Relaxed structures from a DFT study of these cases:
- (ethylcyclopentadienyl)(pyrrolyl)ruthenium adsorbed on amorphous Si3N4 with 4.3 NH2 and 4.3 NH per nm²
- the reaction N-H* + Ru(EtCp)(NC4H4) → N-Ru(EtCp)* + pyrrole (Ru(EtCp)(NC4H4) = (ethylcyclopentadienyl)(pyrrolyl)ruthenium) on amorphous Si3N4 with 4.3 NH2 and 4.3 NH per nm²
- the reaction N-H* + Ru(EtCp)(NC4H4) → N-Ru(NC4H4)* + EtCpH (Ru(EtCp)(NC4H4) = (ethylcyclopentadienyl)(pyrrolyl)ruthenium) on amorphous Si3N4 with 4.3 NH2 and 4.3 NH per nm²

They can include metastable forms and reference structures, such as a clean host or a free molecule. Learned potentials proposed many of the starting structures, and made any amorphous part.

A slab (C7H36N46RuSi31), relaxed in r2SCAN+rVV10 with the first 39 atoms held:
121
Lattice="10.7284 0 0 0.5929 10.8538 0 0 0 32.5" pbc="T T F"
H 2.188 4.547 6
H 5.754 2.33 6.18
H 10.494 4.26 6.169
H 3.997 7.335 6.398
H 6.981 8.052 6.418
H 3.483 2.948 6.589
H 6.258 10.457 6.727
H 5.228 4.858 6.786
Si 1.007 4.578 6.898
H 1.956 8.568 7.009
H 10.335 1.802 7.178
N 3.734 6.919 7.282
Si 5.192 1.868 7.478
N 3.711 2.662 7.536
N 8.811 6.255 7.483
H 2.967 10.382 7.474
N 5.474 0.144 7.553
H 8.732 0.884 7.606
H 11.187 8.916 7.608
N 0.959 6.191 7.706
Si 7.428 7.49 7.714
N 8.138 0.096 7.828
Si 4.791 5.75 7.882
Si 2.231 7.385 7.867
N 10.335 8.554 8.019
N 1.193 3.546 8.276
Si 10.277 6.88 8.401
N 3.258 10.443 8.433
Si 10.619 2.415 8.501
N 6.178 6.616 8.522
Si 6.696 0.455 8.708
N 6.376 2.136 8.84
Si 2.89 3.427 8.774
Si 9.291 9.658 8.783
Si 8.696 4.95 8.914
N 7.897 8.588 8.904
N 9.094 3.269 8.985
N 3.942 4.813 9.137
N 2.371 7.853 9.543
Si 2.258 0.795 9.615
N 0.536 1.136 9.562
Si 3.483 9.261 9.629
Si 7.496 3.029 9.839
N 9.804 5.959 9.789
N 7.273 4.74 9.89
N 3.076 2.261 9.997
N 4.978 8.63 9.999
Si 6.639 8.916 10.036
Si 6.425 6.2 10.215
N 7.098 10.53 10.344
N 9.639 10.515 10.319
Si 3.916 5.1 10.821
N 3.419 10.558 10.808
Si 10.518 0.266 10.898
Si 1.962 7.072 11.101
N 7.034 7.59 11.089
N 5.012 6.283 11.246
N 2.291 5.35 11.265
N 7.786 2.462 11.461
Si 10.034 5.746 11.456
Si 8.418 10.327 11.515
Si 3.652 2.449 11.621
N 4.631 3.795 11.597
Si 4.708 7.945 11.611
N 0.955 9.68 11.615
N 10.531 4.115 11.841
N 11.109 7.056 11.763
N 3.038 7.996 12.141
N 4.739 1.27 12.24
N 10.478 1.355 12.269
Si 9.432 2.775 12.276
Si 4.373 10.709 12.26
Si 1.47 4.266 12.395
Si 10.624 8.572 12.428
N 8.943 8.852 12.383
Si 6.449 1.772 12.547
H 5.076 4.039 12.474
N 8.724 6.025 12.516
N 2.221 2.695 12.578
Si 7.888 7.497 12.559
N 5.264 9.282 12.589
Si 2.142 9.369 12.832
N 7.38 0.384 12.9
Si 1.267 1.4 13.221
H 8.583 5.335 13.246
N 2.94 10.833 13.315
H 5.772 9.174 13.458
H 7.857 10.669 13.728
N 6.199 2.831 13.866
N 9.004 3.192 13.91
N 1.645 4.993 13.947
N 0.865 8.811 13.877
H 1.436 5.975 14.039
H 6.042 7.086 13.991
N 6.97 7.52 14.024
H 6.864 3.529 14.161
H 8.516 2.452 14.404
H 5.321 2.843 14.355
H 9.862 3.366 14.429
H 0.986 8.14 14.621
N 0.784 1.841 14.83
H 1.365 4.462 14.76
H 10.741 1.283 15.179
H 10.205 6.468 15.288
H 1.546 1.753 15.492
H 9.884 9.138 15.732
Ru 7.644 7.433 15.838
C 9.632 6.928 16.083
H 8.628 4.295 16.204
C 9.447 8.34 16.316
C 8.87 6.209 17.075
H 10.92 4.342 17.209
C 8.782 4.724 17.197
C 8.593 8.479 17.467
C 10.044 4.121 17.822
H 7.905 4.465 17.797
H 9.958 3.036 17.903
C 8.263 7.18 17.93
H 8.245 9.41 17.887
H 7.581 6.952 18.735
H 10.222 4.527 18.82

A slab (C7H36N46RuSi31), relaxed in r2SCAN+rVV10 with the first 39 atoms held:
121
Lattice="10.7284 0 0 0.5929 10.8538 0 0 0 32.5" pbc="T T F"
H 2.188 4.547 6
H 5.754 2.33 6.18
H 10.494 4.26 6.169
H 3.997 7.335 6.398
H 6.981 8.052 6.418
H 3.483 2.948 6.589
H 6.258 10.457 6.727
H 5.228 4.858 6.786
Si 1.007 4.578 6.898
H 1.956 8.568 7.009
H 10.335 1.802 7.178
N 3.734 6.919 7.282
Si 5.192 1.868 7.478
N 3.711 2.662 7.536
N 8.811 6.255 7.483
H 2.967 10.382 7.474
N 5.474 0.144 7.553
H 8.732 0.884 7.606
H 11.187 8.916 7.608
N 0.959 6.191 7.706
Si 7.428 7.49 7.714
N 8.138 0.096 7.828
Si 4.791 5.75 7.882
Si 2.231 7.385 7.867
N 10.335 8.554 8.019
N 1.193 3.546 8.276
Si 10.277 6.88 8.401
N 3.258 10.443 8.433
Si 10.619 2.415 8.501
N 6.178 6.616 8.522
Si 6.696 0.455 8.708
N 6.376 2.136 8.84
Si 2.89 3.427 8.774
Si 9.291 9.658 8.783
Si 8.696 4.95 8.914
N 7.897 8.588 8.904
N 9.094 3.269 8.985
N 3.942 4.813 9.137
N 2.371 7.853 9.543
Si 2.263 0.796 9.615
N 0.543 1.142 9.563
Si 3.484 9.26 9.63
Si 7.496 3.028 9.84
N 9.8 5.962 9.79
N 7.273 4.74 9.891
N 3.08 2.262 9.998
N 4.978 8.628 10.006
Si 6.638 8.915 10.038
Si 6.426 6.2 10.218
N 7.097 10.53 10.336
N 9.644 10.539 10.307
Si 3.916 5.097 10.821
N 3.423 10.56 10.807
Si 10.523 0.275 10.896
Si 1.964 7.067 11.102
N 7.032 7.592 11.099
N 5.012 6.28 11.249
N 2.291 5.344 11.268
N 7.784 2.46 11.464
Si 10.028 5.747 11.455
Si 8.422 10.347 11.496
Si 3.649 2.448 11.623
N 4.632 3.792 11.601
Si 4.709 7.941 11.62
N 0.962 9.685 11.602
N 10.522 4.117 11.841
N 11.11 7.053 11.762
N 3.036 7.994 12.142
N 4.734 1.268 12.239
N 10.474 1.356 12.275
Si 9.427 2.777 12.284
N 8.958 8.869 12.337
Si 4.372 10.706 12.26
Si 1.463 4.263 12.398
Si 10.63 8.578 12.406
Si 6.442 1.767 12.544
H 5.068 4.051 12.477
N 8.71 6.028 12.513
N 2.219 2.694 12.582
Si 7.914 7.523 12.555
N 5.267 9.281 12.591
Si 2.141 9.367 12.83
N 7.374 0.381 12.894
Si 1.264 1.397 13.228
H 8.617 5.361 13.271
N 2.939 10.83 13.316
H 5.722 9.154 13.487
H 7.744 10.607 13.658
N 6.195 2.792 13.896
N 8.992 3.198 13.915
N 0.851 8.815 13.867
N 1.613 4.975 13.961
H 1.263 5.916 14.073
N 7.107 7.641 14.082
H 6.853 3.504 14.172
H 5.281 2.874 14.309
H 6.417 6.906 14.274
H 8.524 2.457 14.425
H 9.831 3.43 14.438
H 0.963 8.121 14.592
H 1.351 4.39 14.743
N 0.784 1.825 14.838
H 9.64 10.248 14.914
H 10.707 1.311 15.174
H 1.533 1.689 15.507
H 6.73 0.602 15.723
Ru 7.516 8.586 15.728
C 9.044 9.999 15.781
C 7.819 10.628 16.212
H 10.179 8.277 16.677
C 9.336 8.951 16.721
C 7.386 9.972 17.401
C 8.306 8.929 17.715
H 6.47 10.175 17.935
H 8.635 7.021 18.58
C 8.218 7.989 18.87
H 7.167 7.818 19.119
H 10.018 8.678 19.871
C 8.961 8.525 20.097
H 8.546 9.483 20.415
H 8.89 7.827 20.933

A slab (H28N46Si31), relaxed in r2SCAN+rVV10 with the first 39 atoms held:
105
Lattice="10.7284 0 0 0.5929 10.8538 0 0 0 32.5" pbc="T T F"
H 2.188 4.547 6
H 5.754 2.33 6.18
H 10.494 4.26 6.169
H 3.997 7.335 6.398
H 6.981 8.052 6.418
H 3.483 2.948 6.589
H 6.258 10.457 6.727
H 5.228 4.858 6.786
Si 1.007 4.578 6.898
H 1.956 8.568 7.009
H 10.335 1.802 7.178
N 3.734 6.919 7.282
Si 5.192 1.868 7.478
N 3.711 2.662 7.536
N 8.811 6.255 7.483
H 2.967 10.382 7.474
N 5.474 0.144 7.553
H 8.732 0.884 7.606
H 11.187 8.916 7.608
N 0.959 6.191 7.706
Si 7.428 7.49 7.714
N 8.138 0.096 7.828
Si 4.791 5.75 7.882
Si 2.231 7.385 7.867
N 10.335 8.554 8.019
N 1.193 3.546 8.276
Si 10.277 6.88 8.401
N 3.258 10.443 8.433
Si 10.619 2.415 8.501
N 6.178 6.616 8.522
Si 6.696 0.455 8.708
N 6.376 2.136 8.84
Si 2.89 3.427 8.774
Si 9.291 9.658 8.783
Si 8.696 4.95 8.914
N 7.897 8.588 8.904
N 9.094 3.269 8.985
N 3.942 4.813 9.137
N 2.371 7.853 9.543
Si 2.262 0.795 9.617
N 0.54 1.137 9.561
Si 3.485 9.262 9.629
Si 7.499 3.027 9.84
N 9.797 5.968 9.783
N 7.277 4.74 9.897
N 3.08 2.261 9.997
N 4.979 8.624 9.997
Si 6.638 8.918 10.039
Si 6.423 6.199 10.215
N 7.103 10.531 10.344
N 9.649 10.523 10.317
Si 3.923 5.091 10.825
N 3.427 10.559 10.808
Si 10.532 0.27 10.905
Si 1.965 7.063 11.103
N 7.031 7.59 11.099
N 5.012 6.282 11.248
N 2.299 5.338 11.286
Si 10.03 5.746 11.439
N 7.795 2.451 11.458
Si 8.428 10.339 11.509
Si 3.658 2.448 11.621
N 4.645 3.787 11.592
Si 4.702 7.944 11.612
N 0.962 9.674 11.607
N 10.51 4.111 11.789
N 11.109 7.046 11.759
N 3.035 7.986 12.143
N 4.74 1.267 12.246
N 10.506 1.355 12.278
Si 9.448 2.756 12.273
Si 4.374 10.704 12.268
Si 1.428 4.238 12.369
Si 10.635 8.571 12.42
N 8.958 8.86 12.37
Si 6.455 1.77 12.544
H 5.117 4.003 12.466
N 8.739 6.034 12.525
Si 7.915 7.512 12.542
N 2.227 2.71 12.578
N 5.262 9.276 12.585
Si 2.141 9.359 12.834
N 7.391 0.386 12.902
H 8.508 5.298 13.18
Si 1.308 1.401 13.277
N 2.94 10.813 13.317
H 5.763 9.121 13.453
H 7.861 10.666 13.724
N 6.203 2.882 13.823
N 9.056 3.215 13.909
N 0.857 8.803 13.874
N 1.292 4.837 14.001
N 7.021 7.63 14.03
H 0.954 5.79 14.069
H 6.998 3.358 14.225
H 6.35 6.893 14.213
H 9.837 3.727 14.311
H 8.846 2.432 14.516
H 5.451 2.707 14.472
H 2.141 4.755 14.547
H 0.971 8.123 14.611
H 7.609 7.73 14.848
N 1.025 1.754 14.922
H 0.706 2.671 15.192
H 0.648 1.027 15.511

A slab (C4H31N47RuSi31), relaxed in r2SCAN+rVV10 with the first 39 atoms held:
114
Lattice="10.7284 0 0 0.5929 10.8538 0 0 0 32.5" pbc="T T F"
H 2.188 4.547 6
H 5.754 2.33 6.18
H 10.494 4.26 6.169
H 3.997 7.335 6.398
H 6.981 8.052 6.418
H 3.483 2.948 6.589
H 6.258 10.457 6.727
H 5.228 4.858 6.786
Si 1.007 4.578 6.898
H 1.956 8.568 7.009
H 10.335 1.802 7.178
N 3.734 6.919 7.282
Si 5.192 1.868 7.478
N 3.711 2.662 7.536
N 8.811 6.255 7.483
H 2.967 10.382 7.474
N 5.474 0.144 7.553
H 8.732 0.884 7.606
H 11.187 8.916 7.608
N 0.959 6.191 7.706
Si 7.428 7.49 7.714
N 8.138 0.096 7.828
Si 4.791 5.75 7.882
Si 2.231 7.385 7.867
N 10.335 8.554 8.019
N 1.193 3.546 8.276
Si 10.277 6.88 8.401
N 3.258 10.443 8.433
Si 10.619 2.415 8.501
N 6.178 6.616 8.522
Si 6.696 0.455 8.708
N 6.376 2.136 8.84
Si 2.89 3.427 8.774
Si 9.291 9.658 8.783
Si 8.696 4.95 8.914
N 7.897 8.588 8.904
N 9.094 3.269 8.985
N 3.942 4.813 9.137
N 2.371 7.853 9.543
Si 2.249 0.781 9.617
N 0.534 1.143 9.585
Si 3.491 9.254 9.628
N 9.804 5.955 9.777
Si 7.502 3.025 9.86
N 7.282 4.739 9.897
N 3.067 2.248 9.984
N 4.985 8.619 10.006
Si 6.647 8.912 10.053
Si 6.437 6.198 10.217
N 9.647 10.552 10.338
N 7.1 10.532 10.356
Si 3.954 5.087 10.814
N 3.424 10.551 10.804
Si 10.541 0.273 10.942
Si 1.975 7.06 11.103
N 7.057 7.578 11.096
N 2.345 5.34 11.321
N 5.03 6.275 11.261
N 4.779 3.755 11.433
Si 10.037 5.736 11.433
Si 3.738 2.454 11.545
N 7.819 2.459 11.491
Si 8.423 10.351 11.529
Si 4.703 7.931 11.62
N 0.948 9.669 11.631
N 11.111 7.044 11.726
N 10.547 4.102 11.797
N 3.037 7.982 12.138
N 4.701 1.233 12.286
N 10.595 1.384 12.347
Si 9.472 2.776 12.321
Si 4.358 10.657 12.271
H 5.154 3.982 12.351
Si 1.45 4.293 12.414
Si 10.623 8.551 12.426
N 8.949 8.862 12.38
N 8.749 6.02 12.52
Si 6.47 1.795 12.623
N 2.363 2.774 12.604
Si 7.916 7.499 12.56
N 5.278 9.254 12.586
N 7.404 0.402 12.937
Si 2.119 9.313 12.853
H 8.558 5.293 13.204
Si 1.418 1.401 13.262
N 2.934 10.758 13.313
H 5.725 9.077 13.481
H 7.864 10.675 13.754
N 5.898 2.791 13.889
N 9.022 3.243 13.92
N 0.85 8.737 13.881
N 1.193 4.838 14.024
H 4.571 5.542 13.969
N 7.039 7.615 14.047
Ru 3.944 2.517 14.127
H 0.483 5.553 14.115
H 6.393 3.605 14.239
H 6.443 6.848 14.342
H 8.475 2.602 14.481
H 9.801 3.594 14.467
H 2.005 5.098 14.579
H 0.987 8.022 14.582
H 7.595 7.906 14.841
N 1.735 1.922 14.896
C 4.201 5.37 14.971
H 1.397 2.829 15.209
N 3.813 4.111 15.362
H 1.689 1.226 15.628
H 4.112 7.35 15.946
C 3.927 6.285 15.981
C 3.307 4.225 16.627
C 3.36 5.548 17.044
H 2.965 3.353 17.164
H 3.045 5.925 18.004

A slab (C4H31N47RuSi31), relaxed in r2SCAN+rVV10 with the first 39 atoms held:
114
Lattice="10.7284 0 0 0.5929 10.8538 0 0 0 32.5" pbc="T T F"
H 2.188 4.547 6
H 5.754 2.33 6.18
H 10.494 4.26 6.169
H 3.997 7.335 6.398
H 6.981 8.052 6.418
H 3.483 2.948 6.589
H 6.258 10.457 6.727
H 5.228 4.858 6.786
Si 1.007 4.578 6.898
H 1.956 8.568 7.009
H 10.335 1.802 7.178
N 3.734 6.919 7.282
Si 5.192 1.868 7.478
N 3.711 2.662 7.536
N 8.811 6.255 7.483
H 2.967 10.382 7.474
N 5.474 0.144 7.553
H 8.732 0.884 7.606
H 11.187 8.916 7.608
N 0.959 6.191 7.706
Si 7.428 7.49 7.714
N 8.138 0.096 7.828
Si 4.791 5.75 7.882
Si 2.231 7.385 7.867
N 10.335 8.554 8.019
N 1.193 3.546 8.276
Si 10.277 6.88 8.401
N 3.258 10.443 8.433
Si 10.619 2.415 8.501
N 6.178 6.616 8.522
Si 6.696 0.455 8.708
N 6.376 2.136 8.84
Si 2.89 3.427 8.774
Si 9.291 9.658 8.783
Si 8.696 4.95 8.914
N 7.897 8.588 8.904
N 9.094 3.269 8.985
N 3.942 4.813 9.137
N 2.371 7.853 9.543
Si 2.249 0.781 9.617
N 0.533 1.143 9.585
Si 3.491 9.254 9.627
N 9.805 5.955 9.777
Si 7.502 3.025 9.86
N 7.282 4.739 9.897
N 3.067 2.248 9.984
N 4.985 8.619 10.006
Si 6.647 8.912 10.053
Si 6.437 6.198 10.217
N 9.647 10.552 10.338
N 7.1 10.532 10.356
Si 3.954 5.087 10.814
N 3.424 10.55 10.804
Si 10.541 0.273 10.942
Si 1.974 7.06 11.103
N 7.057 7.578 11.096
N 2.345 5.341 11.321
N 5.03 6.275 11.261
N 4.779 3.755 11.435
Si 10.037 5.736 11.433
Si 3.739 2.454 11.544
N 7.819 2.46 11.491
Si 8.423 10.351 11.529
Si 4.703 7.931 11.62
N 0.948 9.669 11.63
N 11.111 7.044 11.727
N 10.547 4.102 11.799
N 3.037 7.982 12.138
N 4.703 1.233 12.283
N 10.595 1.384 12.346
Si 9.473 2.776 12.321
Si 4.359 10.657 12.27
H 5.152 3.983 12.354
Si 1.45 4.294 12.415
Si 10.623 8.551 12.426
N 8.948 8.862 12.381
N 8.749 6.02 12.52
Si 6.47 1.795 12.623
N 2.363 2.773 12.605
Si 7.915 7.498 12.56
N 5.279 9.254 12.586
N 7.404 0.402 12.937
Si 2.119 9.314 12.853
H 8.559 5.293 13.204
Si 1.418 1.401 13.262
N 2.935 10.759 13.312
H 5.723 9.077 13.482
H 7.864 10.675 13.753
N 5.898 2.788 13.891
N 9.023 3.241 13.921
N 0.85 8.738 13.881
N 1.197 4.839 14.026
H 4.544 5.552 13.984
N 7.037 7.611 14.046
Ru 3.944 2.515 14.127
H 0.488 5.556 14.117
H 6.395 3.601 14.241
H 6.444 6.842 14.34
H 8.477 2.599 14.482
H 9.803 3.592 14.468
H 2.011 5.098 14.578
H 0.985 8.025 14.583
H 7.592 7.903 14.841
N 1.732 1.919 14.897
C 4.193 5.365 14.991
H 1.396 2.825 15.214
N 3.812 4.101 15.371
H 1.688 1.221 15.628
C 3.942 6.265 16.02
H 4.131 7.329 15.999
C 3.332 4.196 16.647
C 3.396 5.513 17.083
H 2.999 3.317 17.178
H 3.103 5.876 18.056

A slab (H28N46Si31), relaxed in r2SCAN+rVV10 with the first 39 atoms held:
105
Lattice="10.7284 0 0 0.5929 10.8538 0 0 0 32.5" pbc="T T F"
H 2.188 4.547 6
H 5.754 2.33 6.18
H 10.494 4.26 6.169
H 3.997 7.335 6.398
H 6.981 8.052 6.418
H 3.483 2.948 6.589
H 6.258 10.457 6.727
H 5.228 4.858 6.786
Si 1.007 4.578 6.898
H 1.956 8.568 7.009
H 10.335 1.802 7.178
N 3.734 6.919 7.282
Si 5.192 1.868 7.478
N 3.711 2.662 7.536
N 8.811 6.255 7.483
H 2.967 10.382 7.474
N 5.474 0.144 7.553
H 8.732 0.884 7.606
H 11.187 8.916 7.608
N 0.959 6.191 7.706
Si 7.428 7.49 7.714
N 8.138 0.096 7.828
Si 4.791 5.75 7.882
Si 2.231 7.385 7.867
N 10.335 8.554 8.019
N 1.193 3.546 8.276
Si 10.277 6.88 8.401
N 3.258 10.443 8.433
Si 10.619 2.415 8.501
N 6.178 6.616 8.522
Si 6.696 0.455 8.708
N 6.376 2.136 8.84
Si 2.89 3.427 8.774
Si 9.291 9.658 8.783
Si 8.696 4.95 8.914
N 7.897 8.588 8.904
N 9.094 3.269 8.985
N 3.942 4.813 9.137
N 2.371 7.853 9.543
Si 2.26 0.795 9.615
N 0.538 1.137 9.561
Si 3.485 9.261 9.629
Si 7.496 3.029 9.838
N 9.804 5.959 9.787
N 7.273 4.74 9.891
N 3.076 2.261 9.996
N 4.979 8.626 10.001
Si 6.639 8.916 10.04
Si 6.424 6.199 10.215
N 7.101 10.53 10.344
N 9.643 10.519 10.316
Si 3.916 5.1 10.822
N 3.425 10.559 10.807
Si 10.523 0.268 10.898
Si 1.961 7.07 11.101
N 7.04 7.587 11.096
N 5.013 6.284 11.248
N 2.29 5.348 11.266
Si 10.04 5.742 11.45
N 7.787 2.46 11.458
Si 8.422 10.339 11.511
Si 3.652 2.448 11.62
N 4.63 3.794 11.596
Si 4.698 7.944 11.616
N 0.963 9.683 11.612
N 10.531 4.113 11.832
N 11.107 7.057 11.76
N 3.032 7.994 12.142
N 4.74 1.269 12.238
N 10.479 1.355 12.27
Si 9.434 2.775 12.275
Si 4.377 10.706 12.261
Si 1.47 4.263 12.397
Si 10.634 8.577 12.424
N 8.955 8.864 12.378
Si 6.447 1.776 12.541
H 5.077 4.029 12.475
N 8.726 6.02 12.51
Si 7.919 7.506 12.541
N 2.223 2.693 12.58
N 5.264 9.278 12.585
Si 2.143 9.367 12.839
N 7.384 0.392 12.898
Si 1.268 1.397 13.224
H 8.59 5.321 13.233
N 2.944 10.831 13.316
H 5.749 9.115 13.461
H 7.842 10.671 13.718
N 6.191 2.853 13.843
N 9.001 3.202 13.907
N 0.857 8.815 13.877
N 1.618 4.978 13.955
N 7.037 7.629 14.036
H 1.303 5.931 14.067
H 6.899 3.48 14.189
H 6.416 6.86 14.263
H 8.553 2.446 14.413
H 5.35 2.805 14.392
H 9.848 3.428 14.422
H 0.963 8.148 14.627
H 1.364 4.406 14.748
N 0.782 1.825 14.832
H 7.625 7.81 14.839
H 10.731 1.272 15.168
H 1.539 1.717 15.497

A slab (C7H36N46RuSi31), relaxed in r2SCAN+rVV10 with the first 39 atoms held:
121
Lattice="10.7284 0 0 0.5929 10.8538 0 0 0 32.5" pbc="T T F"
H 2.188 4.547 6
H 5.754 2.33 6.18
H 10.494 4.26 6.169
H 3.997 7.335 6.398
H 6.981 8.052 6.418
H 3.483 2.948 6.589
H 6.258 10.457 6.727
H 5.228 4.858 6.786
Si 1.007 4.578 6.898
H 1.956 8.568 7.009
H 10.335 1.802 7.178
N 3.734 6.919 7.282
Si 5.192 1.868 7.478
N 3.711 2.662 7.536
N 8.811 6.255 7.483
H 2.967 10.382 7.474
N 5.474 0.144 7.553
H 8.732 0.884 7.606
H 11.187 8.916 7.608
N 0.959 6.191 7.706
Si 7.428 7.49 7.714
N 8.138 0.096 7.828
Si 4.791 5.75 7.882
Si 2.231 7.385 7.867
N 10.335 8.554 8.019
N 1.193 3.546 8.276
Si 10.277 6.88 8.401
N 3.258 10.443 8.433
Si 10.619 2.415 8.501
N 6.178 6.616 8.522
Si 6.696 0.455 8.708
N 6.376 2.136 8.84
Si 2.89 3.427 8.774
Si 9.291 9.658 8.783
Si 8.696 4.95 8.914
N 7.897 8.588 8.904
N 9.094 3.269 8.985
N 3.942 4.813 9.137
N 2.371 7.853 9.543
Si 2.258 0.795 9.616
N 0.536 1.136 9.562
Si 3.483 9.261 9.629
Si 7.496 3.029 9.839
N 9.804 5.959 9.789
N 7.273 4.739 9.89
N 3.076 2.261 9.997
N 4.977 8.63 10
Si 6.638 8.916 10.035
Si 6.425 6.199 10.214
N 7.098 10.529 10.344
N 9.639 10.517 10.319
Si 3.916 5.1 10.821
N 3.42 10.558 10.808
Si 10.518 0.267 10.898
Si 1.961 7.072 11.101
N 7.036 7.589 11.086
N 5.012 6.284 11.247
N 2.291 5.35 11.266
N 7.787 2.461 11.461
Si 10.035 5.745 11.455
Si 8.417 10.329 11.515
Si 3.652 2.449 11.622
N 4.63 3.795 11.597
Si 4.706 7.945 11.612
N 0.955 9.68 11.613
N 10.531 4.115 11.841
N 11.109 7.057 11.764
N 3.037 7.996 12.141
N 4.739 1.27 12.24
N 10.477 1.355 12.271
Si 9.431 2.775 12.278
Si 4.375 10.709 12.259
Si 1.47 4.266 12.396
Si 10.624 8.573 12.428
N 8.943 8.854 12.382
Si 6.449 1.773 12.546
H 5.08 4.034 12.474
N 8.724 6.023 12.514
N 2.222 2.695 12.58
Si 7.892 7.496 12.552
N 5.267 9.281 12.589
Si 2.142 9.37 12.831
N 7.38 0.385 12.902
Si 1.268 1.399 13.221
H 8.589 5.338 13.25
N 2.942 10.832 13.315
H 5.757 9.166 13.466
H 7.846 10.663 13.724
N 6.199 2.842 13.856
N 9.005 3.196 13.914
N 1.639 4.993 13.949
N 0.862 8.817 13.877
H 1.408 5.972 14.04
H 6.066 7.041 13.991
N 6.975 7.513 14.018
H 6.883 3.513 14.169
H 8.531 2.452 14.416
H 5.338 2.831 14.376
H 9.863 3.386 14.424
H 0.981 8.154 14.628
N 0.785 1.833 14.832
H 1.367 4.458 14.761
H 10.74 1.274 15.174
H 10.248 6.605 15.427
H 1.548 1.731 15.492
H 9.82 9.278 15.726
Ru 7.631 7.502 15.837
C 9.628 7.083 16.175
C 9.387 8.495 16.331
H 9.304 4.433 16.48
H 6.812 4.564 16.609
C 8.862 6.378 17.17
C 8.818 4.894 17.344
C 8.485 8.651 17.443
C 7.409 4.329 17.493
H 7.434 3.244 17.608
H 8.086 9.585 17.807
C 8.182 7.363 17.953
H 9.417 4.623 18.222
H 6.897 4.746 18.362
H 7.472 7.156 18.741

A slab (C7H36N46RuSi31), relaxed in r2SCAN+rVV10 with the first 39 atoms held:
121
Lattice="10.7284 0 0 0.5929 10.8538 0 0 0 32.5" pbc="T T F"
H 2.188 4.547 6
H 5.754 2.33 6.18
H 10.494 4.26 6.169
H 3.997 7.335 6.398
H 6.981 8.052 6.418
H 3.483 2.948 6.589
H 6.258 10.457 6.727
H 5.228 4.858 6.786
Si 1.007 4.578 6.898
H 1.956 8.568 7.009
H 10.335 1.802 7.178
N 3.734 6.919 7.282
Si 5.192 1.868 7.478
N 3.711 2.662 7.536
N 8.811 6.255 7.483
H 2.967 10.382 7.474
N 5.474 0.144 7.553
H 8.732 0.884 7.606
H 11.187 8.916 7.608
N 0.959 6.191 7.706
Si 7.428 7.49 7.714
N 8.138 0.096 7.828
Si 4.791 5.75 7.882
Si 2.231 7.385 7.867
N 10.335 8.554 8.019
N 1.193 3.546 8.276
Si 10.277 6.88 8.401
N 3.258 10.443 8.433
Si 10.619 2.415 8.501
N 6.178 6.616 8.522
Si 6.696 0.455 8.708
N 6.376 2.136 8.84
Si 2.89 3.427 8.774
Si 9.291 9.658 8.783
Si 8.696 4.95 8.914
N 7.897 8.588 8.904
N 9.094 3.269 8.985
N 3.942 4.813 9.137
N 2.371 7.853 9.543
Si 2.263 0.796 9.615
N 0.543 1.143 9.563
Si 3.484 9.26 9.63
Si 7.496 3.028 9.84
N 9.8 5.962 9.789
N 7.273 4.74 9.891
N 3.08 2.263 9.998
N 4.978 8.628 10.005
Si 6.638 8.915 10.037
Si 6.426 6.2 10.218
N 7.097 10.531 10.336
N 9.644 10.539 10.307
Si 3.916 5.097 10.821
N 3.423 10.56 10.807
Si 10.523 0.275 10.896
Si 1.965 7.066 11.102
N 7.031 7.592 11.099
N 5.012 6.28 11.249
N 2.292 5.343 11.268
N 7.784 2.46 11.465
Si 10.028 5.747 11.454
Si 8.422 10.346 11.496
Si 3.649 2.448 11.623
N 4.634 3.792 11.601
Si 4.71 7.941 11.619
N 0.963 9.685 11.602
N 10.522 4.117 11.84
N 11.111 7.051 11.762
N 3.037 7.994 12.141
N 4.734 1.268 12.24
N 10.475 1.356 12.275
Si 9.427 2.777 12.284
N 8.96 8.869 12.335
Si 4.373 10.706 12.26
Si 1.463 4.263 12.398
Si 10.631 8.577 12.406
Si 6.443 1.767 12.545
H 5.067 4.052 12.477
N 8.71 6.027 12.512
N 2.22 2.695 12.583
Si 7.914 7.523 12.555
N 5.266 9.281 12.591
Si 2.142 9.367 12.829
N 7.374 0.38 12.894
Si 1.265 1.397 13.228
H 8.619 5.362 13.272
N 2.939 10.83 13.316
H 5.733 9.158 13.481
H 7.752 10.609 13.664
N 6.197 2.788 13.9
N 8.993 3.2 13.916
N 0.853 8.813 13.867
N 1.607 4.971 13.964
H 1.232 5.901 14.084
N 7.11 7.646 14.081
H 6.85 3.508 14.169
H 5.28 2.875 14.306
H 6.404 6.927 14.271
H 8.522 2.46 14.427
H 9.833 3.428 14.438
H 0.972 8.112 14.584
H 1.357 4.373 14.741
N 0.788 1.827 14.839
H 9.643 10.277 14.91
H 10.713 1.312 15.179
H 1.539 1.694 15.505
Ru 7.535 8.594 15.723
H 6.745 0.612 15.779
C 9.06 10.01 15.781
C 7.843 10.63 16.244
H 10.212 8.274 16.608
C 9.368 8.942 16.692
C 7.43 9.946 17.423
H 8.459 6.119 17.647
C 8.356 8.897 17.704
H 6.52 10.134 17.974
H 9.964 6.659 18.391
C 8.888 6.567 18.546
C 8.251 7.922 18.832
H 7.192 7.793 19.079
H 8.732 5.882 19.379
H 8.717 8.364 19.722
